Relaxed structures from a DFT study of HCl adsorbed on fluorinated rutile SnO2(110), with 4.7 terminal F and 4.7 bridging F per nm²

They can include metastable forms and reference structures, such as a clean host or a free molecule. Learned potentials proposed many of the starting structures, and made any amorphous part.

A slab (ClF24HO84Sn48), relaxed in r2SCAN+rVV10 with the first 78 atoms held:
158
Lattice="11.7086 0 0 4.0184 10.9974 0 0 0 31" pbc="T T F"
F 2.622 1.834 5.001
F 5.241 3.667 5.001
F 7.865 5.499 5.001
F 10.487 7.33 5.001
F 13.108 9.16 5.001
F 4.019 10.996 5
F 7.162 0.92 5.77
F 9.783 2.751 5.77
F 12.404 4.586 5.769
F 3.317 6.419 5.77
F 5.939 8.251 5.77
F 8.559 10.085 5.769
Sn 11.705 0.003 6.897
Sn 2.618 1.837 6.897
Sn 5.239 3.67 6.898
Sn 7.86 5.502 6.898
Sn 10.481 7.336 6.897
Sn 13.102 9.168 6.897
O 9.626 0.186 7.003
O 4.697 1.655 7.011
O 12.247 2.019 7.004
O 7.318 3.487 7.01
O 3.159 3.853 7.006
O 9.939 5.321 7.011
O 5.781 5.686 7.006
O 12.559 7.154 7.012
O 8.402 7.519 7.005
O 3.473 8.987 7.01
O 11.023 9.352 7.005
O 6.094 10.82 7.011
Sn 5.851 0.004 7.1
Sn 8.472 1.837 7.101
Sn 11.093 3.67 7.098
Sn 13.714 5.503 7.1
Sn 4.627 7.336 7.1
Sn 7.248 9.169 7.099
O 7.161 0.921 8.353
O 9.782 2.755 8.352
O 12.402 4.587 8.352
O 3.316 6.42 8.352
O 5.937 8.254 8.352
O 8.558 10.087 8.352
O 11.704 0.006 8.982
O 2.617 1.838 8.983
O 5.239 3.671 8.984
O 7.86 5.503 8.984
O 10.481 7.336 8.983
O 13.102 9.17 8.983
Sn 1.308 0.92 10.277
Sn 3.929 2.753 10.277
Sn 6.55 4.586 10.278
Sn 9.171 6.419 10.278
Sn 11.792 8.252 10.277
Sn 14.413 10.085 10.277
O 9.217 0.771 10.363
Sn 7.162 0.921 10.416
O 5.106 1.071 10.364
O 11.839 2.604 10.364
Sn 9.783 2.753 10.415
O 7.727 2.903 10.363
O 2.751 4.437 10.364
Sn 12.404 4.586 10.414
O 10.348 4.736 10.364
O 5.373 6.27 10.362
Sn 3.317 6.42 10.415
O 12.969 6.569 10.362
O 7.994 8.103 10.363
Sn 5.938 8.252 10.415
O 3.882 8.402 10.363
O 10.614 9.936 10.362
Sn 8.559 10.085 10.415
O 6.503 10.235 10.362
O 11.706 0.004 11.594
O 2.618 1.837 11.595
O 5.239 3.671 11.595
O 7.86 5.504 11.595
O 10.482 7.336 11.595
O 13.102 9.169 11.594
O 7.163 0.918 12.452
O 9.785 2.752 12.453
O 12.405 4.586 12.453
O 3.317 6.419 12.453
O 5.939 8.253 12.454
O 8.559 10.083 12.453
Sn 11.706 0.004 13.631
Sn 2.619 1.836 13.63
Sn 5.242 3.671 13.636
Sn 7.859 5.501 13.637
Sn 10.482 7.335 13.631
Sn 13.103 9.168 13.631
O 9.65 0.153 13.685
O 4.675 1.688 13.685
O 12.271 1.986 13.685
O 7.297 3.519 13.676
O 3.185 3.819 13.691
O 9.915 5.353 13.686
O 5.804 5.653 13.682
O 12.538 7.186 13.682
O 8.426 7.484 13.691
O 3.45 9.019 13.684
O 11.047 9.318 13.685
O 6.072 10.851 13.682
Sn 5.851 0.004 13.768
Sn 8.473 1.837 13.767
Sn 11.094 3.67 13.77
Sn 13.715 5.503 13.772
Sn 4.628 7.336 13.771
Sn 7.249 9.168 13.773
O 7.161 0.923 15.061
O 9.78 2.755 15.065
O 12.4 4.59 15.064
O 3.317 6.421 15.065
O 5.937 8.252 15.066
O 8.56 10.089 15.065
O 11.707 0.002 15.694
O 2.621 1.828 15.691
O 5.255 3.67 15.7
O 7.855 5.489 15.702
O 10.486 7.336 15.693
O 13.103 9.166 15.694
Sn 1.308 0.919 16.948
Sn 3.927 2.754 16.933
Sn 9.172 6.42 16.938
Sn 11.794 8.251 16.949
Sn 14.416 10.081 16.944
O 9.238 0.733 17.031
O 11.865 2.569 17.033
O 2.77 4.404 17.027
Sn 6.552 4.584 16.986
O 10.324 4.763 17.049
O 5.397 6.235 17.049
O 12.946 6.601 17.043
O 8.019 8.075 17.032
O 3.861 8.432 17.043
O 10.643 9.905 17.048
O 6.481 10.267 17.045
Sn 7.164 0.917 17.141
O 5.091 1.103 17.05
Sn 9.788 2.749 17.148
O 7.706 2.93 17.067
Sn 12.405 4.586 17.15
Sn 3.318 6.416 17.151
Sn 5.94 8.249 17.152
Sn 8.559 10.085 17.151
F 11.702 0.004 18.276
F 2.62 1.838 18.27
F 5.201 3.668 18.272
F 7.872 5.537 18.276
F 10.481 7.337 18.273
F 13.104 9.171 18.278
F 9.804 2.685 19.046
F 12.406 4.575 19.047
F 3.311 6.417 19.048
F 5.945 8.256 19.049
F 8.573 10.089 19.049
F 7.197 0.914 19.056
H 7.385 2.471 20.232
Cl 7.123 3.647 20.694

A slab (ClF24HO84Sn48), relaxed in r2SCAN+rVV10 with the first 78 atoms held:
158
Lattice="11.7086 0 0 4.0184 10.9974 0 0 0 31" pbc="T T F"
F 2.622 1.834 5.001
F 5.241 3.667 5.001
F 7.865 5.499 5.001
F 10.487 7.33 5.001
F 13.108 9.16 5.001
F 4.019 10.996 5
F 7.162 0.92 5.77
F 9.783 2.751 5.77
F 12.404 4.586 5.769
F 3.317 6.419 5.77
F 5.939 8.251 5.77
F 8.559 10.085 5.769
Sn 11.705 0.003 6.897
Sn 2.618 1.837 6.897
Sn 5.239 3.67 6.898
Sn 7.86 5.502 6.898
Sn 10.481 7.336 6.897
Sn 13.102 9.168 6.897
O 9.626 0.186 7.003
O 4.697 1.655 7.011
O 12.247 2.019 7.004
O 7.318 3.487 7.01
O 3.159 3.853 7.006
O 9.939 5.321 7.011
O 5.781 5.686 7.006
O 12.559 7.154 7.012
O 8.402 7.519 7.005
O 3.473 8.987 7.01
O 11.023 9.352 7.005
O 6.094 10.82 7.011
Sn 5.851 0.004 7.1
Sn 8.472 1.837 7.101
Sn 11.093 3.67 7.098
Sn 13.714 5.503 7.1
Sn 4.627 7.336 7.1
Sn 7.248 9.169 7.099
O 7.161 0.921 8.353
O 9.782 2.755 8.352
O 12.402 4.587 8.352
O 3.316 6.42 8.352
O 5.937 8.254 8.352
O 8.558 10.087 8.352
O 11.704 0.006 8.982
O 2.617 1.838 8.983
O 5.239 3.671 8.984
O 7.86 5.503 8.984
O 10.481 7.336 8.983
O 13.102 9.17 8.983
Sn 1.308 0.92 10.277
Sn 3.929 2.753 10.277
Sn 6.55 4.586 10.278
Sn 9.171 6.419 10.278
Sn 11.792 8.252 10.277
Sn 14.413 10.085 10.277
O 9.217 0.771 10.363
Sn 7.162 0.921 10.416
O 5.106 1.071 10.364
O 11.839 2.604 10.364
Sn 9.783 2.753 10.415
O 7.727 2.903 10.363
O 2.751 4.437 10.364
Sn 12.404 4.586 10.414
O 10.348 4.736 10.364
O 5.373 6.27 10.362
Sn 3.317 6.42 10.415
O 12.969 6.569 10.362
O 7.994 8.103 10.363
Sn 5.938 8.252 10.415
O 3.882 8.402 10.363
O 10.614 9.936 10.362
Sn 8.559 10.085 10.415
O 6.503 10.235 10.362
O 11.706 0.004 11.594
O 2.618 1.837 11.595
O 5.239 3.671 11.595
O 7.86 5.504 11.595
O 10.482 7.336 11.595
O 13.102 9.169 11.594
O 7.161 0.921 12.454
O 9.783 2.754 12.454
O 12.402 4.588 12.453
O 3.315 6.422 12.452
O 5.937 8.256 12.453
O 8.558 10.088 12.454
Sn 11.705 0.006 13.631
Sn 2.617 1.839 13.63
Sn 5.241 3.673 13.636
Sn 7.857 5.503 13.637
Sn 10.481 7.337 13.631
Sn 13.101 9.17 13.631
O 9.649 0.154 13.683
O 4.673 1.69 13.691
O 12.27 1.988 13.682
O 7.295 3.521 13.681
O 3.184 3.821 13.684
O 9.914 5.355 13.691
O 5.803 5.655 13.676
O 12.537 7.187 13.685
O 8.425 7.485 13.686
O 3.449 9.02 13.685
O 11.046 9.319 13.682
O 6.071 10.853 13.686
Sn 5.851 0.006 13.772
Sn 8.472 1.838 13.771
Sn 11.092 3.671 13.772
Sn 13.714 5.503 13.767
Sn 4.627 7.338 13.767
Sn 7.248 9.17 13.771
O 7.163 0.921 15.065
O 9.782 2.753 15.066
O 12.408 4.587 15.065
O 3.318 6.418 15.061
O 5.937 8.249 15.064
O 8.56 10.081 15.064
O 11.703 0.008 15.694
O 2.609 1.844 15.691
O 5.244 3.686 15.7
O 7.845 5.504 15.702
O 10.482 7.341 15.693
O 13.099 9.171 15.694
Sn 1.305 0.923 16.949
Sn 3.928 2.753 16.933
Sn 9.171 6.421 16.938
Sn 11.791 8.256 16.949
Sn 14.41 10.089 16.944
O 9.238 0.742 17.043
O 5.081 1.1 17.027
O 11.861 2.573 17.045
O 7.702 2.939 17.049
Sn 6.547 4.59 16.986
O 10.33 4.77 17.032
O 12.949 6.606 17.046
O 8.011 8.072 17.049
O 3.852 8.434 17.03
O 10.637 9.904 17.044
O 6.479 10.272 17.032
O 2.776 4.413 17.05
O 5.39 6.241 17.068
Sn 3.312 6.424 17.141
Sn 5.935 8.259 17.148
Sn 7.158 0.924 17.152
Sn 9.781 2.758 17.152
Sn 12.404 4.587 17.15
Sn 8.558 10.087 17.151
F 11.704 0.001 18.276
F 2.619 1.84 18.27
F 5.224 3.635 18.272
F 7.896 5.502 18.276
F 10.482 7.336 18.273
F 13.105 9.17 18.277
F 7.156 0.917 19.049
F 9.789 2.76 19.049
F 12.413 4.6 19.048
F 5.879 8.297 19.046
F 8.548 10.092 19.047
F 3.319 6.456 19.056
H 4.851 6.102 20.232
Cl 5.868 5.451 20.687

A slab (ClF24HO84Sn48), relaxed in r2SCAN+rVV10 with the first 78 atoms held:
158
Lattice="11.7086 0 0 4.0184 10.9974 0 0 0 31" pbc="T T F"
F 2.622 1.834 5.001
F 5.241 3.667 5.001
F 7.865 5.499 5.001
F 10.487 7.33 5.001
F 13.108 9.16 5.001
F 4.019 10.996 5
F 7.162 0.92 5.77
F 9.783 2.751 5.77
F 12.404 4.586 5.769
F 3.317 6.419 5.77
F 5.939 8.251 5.77
F 8.559 10.085 5.769
Sn 11.705 0.003 6.897
Sn 2.618 1.837 6.897
Sn 5.239 3.67 6.898
Sn 7.86 5.502 6.898
Sn 10.481 7.336 6.897
Sn 13.102 9.168 6.897
O 9.626 0.186 7.003
O 4.697 1.655 7.011
O 12.247 2.019 7.004
O 7.318 3.487 7.01
O 3.159 3.853 7.006
O 9.939 5.321 7.011
O 5.781 5.686 7.006
O 12.559 7.154 7.012
O 8.402 7.519 7.005
O 3.473 8.987 7.01
O 11.023 9.352 7.005
O 6.094 10.82 7.011
Sn 5.851 0.004 7.1
Sn 8.472 1.837 7.101
Sn 11.093 3.67 7.098
Sn 13.714 5.503 7.1
Sn 4.627 7.336 7.1
Sn 7.248 9.169 7.099
O 7.161 0.921 8.353
O 9.782 2.755 8.352
O 12.402 4.587 8.352
O 3.316 6.42 8.352
O 5.937 8.254 8.352
O 8.558 10.087 8.352
O 11.704 0.006 8.982
O 2.617 1.838 8.983
O 5.239 3.671 8.984
O 7.86 5.503 8.984
O 10.481 7.336 8.983
O 13.102 9.17 8.983
Sn 1.308 0.92 10.277
Sn 3.929 2.753 10.277
Sn 6.55 4.586 10.278
Sn 9.171 6.419 10.278
Sn 11.792 8.252 10.277
Sn 14.413 10.085 10.277
O 9.217 0.771 10.363
Sn 7.162 0.921 10.416
O 5.106 1.071 10.364
O 11.839 2.604 10.364
Sn 9.783 2.753 10.415
O 7.727 2.903 10.363
O 2.751 4.437 10.364
Sn 12.404 4.586 10.414
O 10.348 4.736 10.364
O 5.373 6.27 10.362
Sn 3.317 6.42 10.415
O 12.969 6.569 10.362
O 7.994 8.103 10.363
Sn 5.938 8.252 10.415
O 3.882 8.402 10.363
O 10.614 9.936 10.362
Sn 8.559 10.085 10.415
O 6.503 10.235 10.362
O 11.706 0.004 11.594
O 2.618 1.837 11.595
O 5.239 3.671 11.595
O 7.86 5.504 11.595
O 10.482 7.336 11.595
O 13.102 9.169 11.594
O 7.16 0.923 12.452
O 9.783 2.757 12.453
O 12.403 4.589 12.453
O 3.316 6.42 12.453
O 5.938 8.253 12.454
O 8.557 10.086 12.453
Sn 11.703 0.004 13.636
Sn 2.618 1.838 13.631
Sn 5.238 3.671 13.632
Sn 7.86 5.504 13.632
Sn 10.481 7.337 13.63
Sn 13.104 9.171 13.636
O 9.648 0.156 13.676
O 4.674 1.688 13.685
O 12.27 1.986 13.686
O 7.295 3.521 13.685
O 3.183 3.82 13.682
O 9.916 5.354 13.686
O 5.804 5.653 13.684
O 12.537 7.188 13.691
O 8.425 7.486 13.682
O 3.451 9.019 13.681
O 11.048 9.319 13.684
O 6.07 10.853 13.691
Sn 5.851 0.004 13.768
Sn 8.473 1.838 13.767
Sn 11.094 3.671 13.77
Sn 13.715 5.504 13.772
Sn 4.627 7.337 13.77
Sn 7.247 9.169 13.773
O 7.164 0.919 15.061
O 9.783 2.75 15.064
O 12.406 4.582 15.064
O 3.318 6.42 15.065
O 5.937 8.252 15.066
O 8.563 10.085 15.065
O 11.691 0.004 15.701
O 2.62 1.841 15.693
O 5.237 3.671 15.695
O 7.859 5.505 15.695
O 10.473 7.342 15.691
O 13.108 9.184 15.699
Sn 1.308 0.921 16.938
Sn 3.928 2.756 16.95
Sn 6.547 4.59 16.945
Sn 9.169 6.421 16.949
Sn 11.792 8.251 16.933
O 5.087 1.106 17.048
O 11.857 2.572 17.049
O 7.698 2.935 17.031
O 2.774 4.404 17.043
O 10.325 4.772 17.032
O 5.394 6.24 17.043
O 12.945 6.597 17.026
O 8.017 8.071 17.045
O 3.858 8.436 17.049
O 10.641 9.911 17.05
Sn 14.412 10.088 16.986
O 6.486 10.268 17.032
O 9.236 0.742 17.067
Sn 7.159 0.924 17.141
Sn 9.781 2.76 17.148
Sn 12.404 4.587 17.15
Sn 3.314 6.422 17.152
Sn 5.936 8.255 17.152
Sn 8.559 10.085 17.151
F 0.033 0.003 18.275
F 2.619 1.836 18.273
F 5.242 3.671 18.278
F 7.859 5.499 18.276
F 10.483 7.338 18.27
F 13.087 9.133 18.271
F 9.728 2.797 19.046
F 12.395 4.592 19.047
F 3.312 6.414 19.048
F 5.945 8.257 19.049
F 8.568 10.096 19.048
F 7.168 0.954 19.056
H 8.685 0.585 20.224
Cl 13.727 10.943 20.684
